Relaxed structures from a DFT study of the gas-phase reaction Al(CH3CH(CH3)O)(CH3)2 + cyclo[NHSiH2NHSiH2] → Al(cyclo[NSiH2NHSiH2])(CH3)2 + CH3CH(CH3)OH; second reactant: a molecular model of a silazane ring of two Si, surface modeled: silicon nitride

They can include metastable forms and fragments. Learned potentials proposed many of the starting structures.

A free molecule (1 Al, 2 C, 11 H, 2 N and 2 Si atoms, singlet), relaxed in ωB97X-D3(BJ):
18
pbc="F F F"
Al 0.053 -0.811 0.805
C -1.522 -1.135 1.91
H -1.268 -1.172 2.983
H -1.98 -2.109 1.664
H -2.301 -0.366 1.776
C 1.734 -1.779 1.004
H 2.369 -1.712 0.105
H 1.577 -2.848 1.227
H 2.321 -1.367 1.844
N -0.04 0.447 -0.449
Si 1.067 1.05 -1.645
H 1.5 0.049 -2.659
H 2.306 1.671 -1.097
N -0.156 2.16 -2.166
H -0.203 2.87 -2.872
Si -1.263 1.565 -0.975
H -2.502 0.934 -1.509
H -1.693 2.553 0.053

The reactants' complex (1 Al, 5 C, 19 H, 2 N, 1 O and 2 Si atoms, singlet), relaxed in ωB97X-D3(BJ):
30
pbc="F F F"
Al -0.379 0.783 0.94
C -1.921 0.633 2.15
H -2.794 1.182 1.755
H -1.713 1.057 3.15
H -2.252 -0.411 2.299
C 0.477 2.544 0.709
H -0.183 3.242 0.164
H 0.7 3.024 1.679
H 1.423 2.504 0.14
C -0.102 -1.042 -2.713
H 0.868 -1.481 -2.431
H -0.88 -1.811 -2.572
H -0.064 -0.771 -3.781
C -0.406 0.171 -1.838
H 0.394 0.925 -2.005
C -1.742 0.817 -2.203
H -1.759 1.143 -3.256
H -1.929 1.7 -1.57
H -2.563 0.099 -2.042
O -0.402 -0.229 -0.489
N 1.888 -2.318 0.528
H 2.042 -3.008 -0.185
Si 2.368 -0.666 0.616
H 2.336 0.123 -0.629
H 3.661 -0.415 1.304
N 1.031 -0.395 1.785
H 1.283 -0.061 2.708
Si 0.59 -2.134 1.648
H -0.773 -2.422 1.171
H 0.797 -2.784 2.968
